Relaxed structures from a DFT study of the (30-32)[1-210] symmetric tilt grain boundary in hcp Os

They can include metastable forms and reference structures, such as a clean host or a free molecule. Learned potentials proposed many of the starting structures, and made any amorphous part.

One form of the boundary (Os68), relaxed in r2SCAN:
68
Lattice="2.738 0 0 0 13.7935 0 0 0 25.5649" pbc="T T T"
Os 0.685 1.735 0.449
Os 2.054 4.002 0.513
Os 0.685 8.82 1.008
Os 2.054 6.518 1.164
Os 0.685 11.455 1.754
Os 2.054 13.768 1.82
Os 2.054 2.53 2.78
Os 0.685 4.806 2.849
Os 2.054 9.669 3.135
Os 0.685 7.358 3.319
Os 2.054 12.242 3.918
Os 0.685 0.731 4.074
Os 0.685 3.303 5.286
Os 2.054 5.588 5.286
Os 2.054 8.266 5.286
Os 0.685 10.495 5.286
Os 0.685 0.731 6.498
Os 2.054 12.242 6.655
Os 0.685 7.358 7.254
Os 2.054 9.669 7.438
Os 0.685 4.806 7.723
Os 2.054 2.53 7.792
Os 0.685 11.455 8.818
Os 2.054 13.768 8.753
Os 2.054 6.518 9.409
Os 0.685 8.82 9.565
Os 0.685 1.735 10.123
Os 2.054 4.002 10.06
Os 2.054 10.59 11.039
Os 0.685 12.908 10.985
Os 0.685 5.756 11.618
Os 2.054 8.037 11.737
Os 0.685 3.203 12.316
Os 2.054 0.886 12.37
Os 2.054 12.058 13.232
Os 0.685 9.792 13.295
Os 2.054 4.973 13.79
Os 0.685 7.275 13.946
Os 2.054 2.339 14.537
Os 0.685 0.026 14.602
Os 2.054 8.987 15.632
Os 0.685 11.263 15.563
Os 0.685 4.124 15.918
Os 2.054 6.436 16.101
Os 0.685 1.551 16.701
Os 2.054 13.062 16.857
Os 2.054 3.299 18.069
Os 0.685 5.527 18.069
Os 0.685 8.206 18.069
Os 2.054 10.491 18.069
Os 2.054 13.062 19.281
Os 0.685 1.551 19.437
Os 2.054 6.436 20.036
Os 0.685 4.124 20.22
Os 2.054 8.987 20.506
Os 0.685 11.263 20.575
Os 0.685 0.026 21.536
Os 2.054 2.339 21.601
Os 0.685 7.275 22.191
Os 2.054 4.973 22.347
Os 0.685 9.792 22.842
Os 2.054 12.058 22.906
Os 2.054 0.886 23.767
Os 0.685 3.203 23.822
Os 2.054 8.037 24.4
Os 0.685 5.756 24.52
Os 2.054 10.59 25.098
Os 0.685 12.908 25.153

One form of the boundary (Os64), relaxed in r2SCAN:
64
Lattice="2.738 0 0 0 13.7935 0 0 0 24.1913" pbc="T T T"
Os 0 11.192 0.305
Os 1.369 13.515 0.269
Os 1.369 2.312 1.064
Os 0 4.581 1.139
Os 0 7.166 1.94
Os 1.369 9.479 1.905
Os 0 0.552 2.514
Os 1.369 12.046 2.501
Os 0 3.098 3.341
Os 1.369 5.398 3.369
Os 0 10.3 4.113
Os 1.369 8.02 4.194
Os 0 12.821 4.605
Os 1.369 1.311 4.739
Os 1.369 3.834 5.636
Os 0 6.049 5.584
Os 0 9.042 6.406
Os 1.369 11.357 6.426
Os 0 0.214 6.783
Os 1.369 7.144 7.482
Os 1.369 2.097 7.913
Os 0 4.406 7.881
Os 0 10.765 8.679
Os 1.369 12.997 8.735
Os 0 8.22 9.55
Os 1.369 5.937 9.665
Os 0 1.129 10.131
Os 1.369 3.41 10.185
Os 0 12.302 10.943
Os 1.369 10.001 10.955
Os 0 5.163 11.785
Os 1.369 7.457 11.778
Os 1.369 0.279 12.364
Os 0 2.602 12.4
Os 0 9.212 13.235
Os 1.369 11.481 13.16
Os 1.369 4.315 14
Os 0 6.628 14.036
Os 1.369 1.747 14.597
Os 0 13.241 14.609
Os 0 10.695 15.437
Os 1.369 8.395 15.465
Os 0 3.494 16.208
Os 1.369 5.774 16.289
Os 0 0.972 16.701
Os 1.369 12.482 16.835
Os 0 7.744 17.68
Os 1.369 9.96 17.732
Os 1.369 2.436 18.521
Os 0 4.752 18.501
Os 0 13.579 18.879
Os 1.369 6.649 19.578
Os 0 9.388 19.977
Os 1.369 11.697 20.009
Os 1.369 0.797 20.831
Os 0 3.028 20.774
Os 0 5.574 21.646
Os 1.369 7.857 21.76
Os 0 12.664 22.227
Os 1.369 10.384 22.281
Os 0 1.492 23.039
Os 1.369 3.792 23.05
Os 1.369 6.336 23.874
Os 0 8.63 23.88

One form of the boundary (Os64), relaxed in r2SCAN:
64
Lattice="2.738 0 0 0 13.7935 0 0 0 24.3215" pbc="T T T"
Os 1.369 10.04 0.429
Os 0 12.359 0.384
Os 0 1.185 1.082
Os 1.369 3.494 1.059
Os 1.369 6.052 1.648
Os 0 8.298 1.931
Os 1.369 13.187 2.582
Os 0 10.905 2.654
Os 0 4.484 3.219
Os 1.369 2.127 3.297
Os 1.369 6.868 4.063
Os 0 0.307 4.606
Os 0 8.998 4.872
Os 1.369 11.348 4.916
Os 0 3.031 5.409
Os 0 5.462 5.835
Os 1.369 1.242 6.746
Os 0 12.742 6.74
Os 1.369 7.905 6.956
Os 0 10.199 7.183
Os 0 3.043 8.126
Os 1.369 5.359 8.056
Os 1.369 11.951 8.833
Os 0 0.459 8.905
Os 1.369 9.355 9.386
Os 0 7.089 9.452
Os 1.369 2.245 10.333
Os 0 4.517 10.301
Os 0 11.099 10.993
Os 1.369 13.433 11.092
Os 1.369 6.259 11.718
Os 0 8.554 11.668
Os 0 1.435 12.545
Os 1.369 3.753 12.59
Os 1.369 10.3 13.22
Os 0 12.609 13.243
Os 1.369 7.741 13.809
Os 0 5.496 14.092
Os 1.369 0.607 14.743
Os 0 2.888 14.815
Os 0 9.309 15.38
Os 1.369 11.666 15.458
Os 1.369 6.926 16.224
Os 0 13.486 16.767
Os 0 4.796 17.033
Os 1.369 2.446 17.076
Os 0 10.763 17.57
Os 0 8.331 17.995
Os 0 1.052 18.9
Os 1.369 12.552 18.907
Os 1.369 5.888 19.117
Os 0 3.594 19.343
Os 1.369 8.434 20.217
Os 0 10.751 20.287
Os 1.369 1.843 20.994
Os 0 13.335 21.066
Os 1.369 4.438 21.547
Os 0 6.704 21.613
Os 0 9.276 22.462
Os 1.369 11.548 22.494
Os 0 2.694 23.153
Os 1.369 0.361 23.252
Os 0 5.239 23.829
Os 1.369 7.534 23.879

The cleaved cell (Os64), relaxed in r2SCAN:
64
Lattice="2.738 0 0 0 13.7935 0 0 0 37.1914" pbc="T T F"
Os 0.002 10.852 7.132
Os 1.371 13.098 7.09
Os 1.371 6.027 7.917
Os 0.002 8.253 7.853
Os 0.002 1.164 8.437
Os 1.371 3.437 8.548
Os 1.371 10.027 9.249
Os 0.002 12.327 9.193
Os 0.002 5.202 10.027
Os 1.371 7.47 10.029
Os 1.371 0.327 10.609
Os 0.002 2.67 10.671
Os 1.371 11.52 11.44
Os 0.002 9.228 11.517
Os 1.371 4.38 12.296
Os 0.002 6.66 12.322
Os 1.371 1.788 12.85
Os 0.002 13.275 12.857
Os 0.002 10.732 13.701
Os 1.371 8.423 13.763
Os 0.002 3.513 14.474
Os 1.371 5.795 14.655
Os 0.002 1.004 14.924
Os 1.371 12.528 15.079
Os 0.002 7.878 15.975
Os 1.371 10.065 16.034
Os 1.371 2.319 16.81
Os 0.002 4.646 16.809
Os 0.002 13.623 17.102
Os 1.371 6.59 17.741
Os 0.002 9.482 18.244
Os 1.371 11.772 18.323
Os 1.371 0.719 19.139
Os 0.002 2.97 19.059
Os 0.002 5.541 19.848
Os 1.371 7.834 19.934
Os 1.371 10.37 20.547
Os 0.002 12.664 20.535
Os 0.002 1.47 21.341
Os 1.371 3.761 21.3
Os 1.371 6.306 22.072
Os 0.002 8.618 22.079
Os 0.002 11.181 22.763
Os 1.371 13.505 22.792
Os 1.371 2.284 23.553
Os 0.002 4.56 23.564
Os 0.002 7.146 24.312
Os 1.371 9.446 24.3
Os 0.002 0.523 25.025
Os 1.371 12.003 24.979
Os 1.371 5.38 25.743
Os 0.002 3.061 25.816
Os 0.002 10.267 26.538
Os 1.371 7.965 26.554
Os 0.002 12.768 27.113
Os 1.371 1.226 27.435
Os 1.371 3.937 27.999
Os 0.002 6.195 28.019
Os 1.371 11.217 28.744
Os 0.002 8.834 28.769
Os 0.002 13.767 29.37
Os 1.371 2.222 29.853
Os 0.002 4.656 30.086
Os 1.371 6.971 30.101

The cleaved cell (Os64), relaxed in r2SCAN:
64
Lattice="2.738 0 0 0 13.7935 0 0 0 37.1914" pbc="T T F"
Os 1.371 6.058 7.135
Os 0.002 8.266 7.09
Os 0.002 1.241 7.74
Os 1.371 3.48 7.75
Os 1.371 10.075 8.424
Os 0.002 12.355 8.422
Os 1.371 7.487 9.242
Os 0.002 5.23 9.256
Os 1.371 0.347 9.797
Os 0.002 2.674 9.86
Os 0.002 9.281 10.648
Os 1.371 11.583 10.576
Os 1.371 4.423 11.513
Os 0.002 6.713 11.515
Os 0.002 13.309 12.042
Os 1.371 1.827 12.052
Os 0.002 10.763 12.863
Os 1.371 8.469 12.95
Os 0.002 3.537 13.672
Os 1.371 5.827 13.884
Os 0.002 1.025 14.119
Os 1.371 12.554 14.251
Os 0.002 7.943 15.152
Os 1.371 10.129 15.233
Os 1.371 2.313 16.016
Os 0.002 4.641 16.009
Os 0.002 13.633 16.292
Os 1.371 6.611 16.886
Os 0.002 9.52 17.424
Os 1.371 11.801 17.535
Os 1.371 0.715 18.345
Os 0.002 2.957 18.26
Os 0.002 5.541 18.995
Os 1.371 7.847 19.084
Os 1.371 10.391 19.748
Os 0.002 12.687 19.755
Os 1.371 3.764 20.48
Os 0.002 1.474 20.554
Os 1.371 6.304 21.211
Os 0.002 8.627 21.23
Os 0.002 11.211 21.963
Os 1.371 13.52 22.019
Os 0.002 4.56 22.731
Os 1.371 2.285 22.774
Os 0.002 7.137 23.427
Os 1.371 9.467 23.429
Os 1.371 12.046 24.232
Os 0.002 0.547 24.305
Os 1.371 5.391 24.908
Os 0.002 3.09 25.035
Os 1.371 7.95 25.616
Os 0.002 10.261 25.636
Os 0.002 12.791 26.45
Os 1.371 1.299 26.621
Os 1.371 3.985 27.229
Os 0.002 6.218 27.157
Os 0.002 8.713 27.743
Os 1.371 10.952 27.93
Os 0.002 0.194 28.769
Os 1.371 2.384 29.114
Os 0.002 4.874 29.298
Os 1.371 7.207 29.387
Os 0.002 9.919 29.932
Os 1.371 12.228 30.101
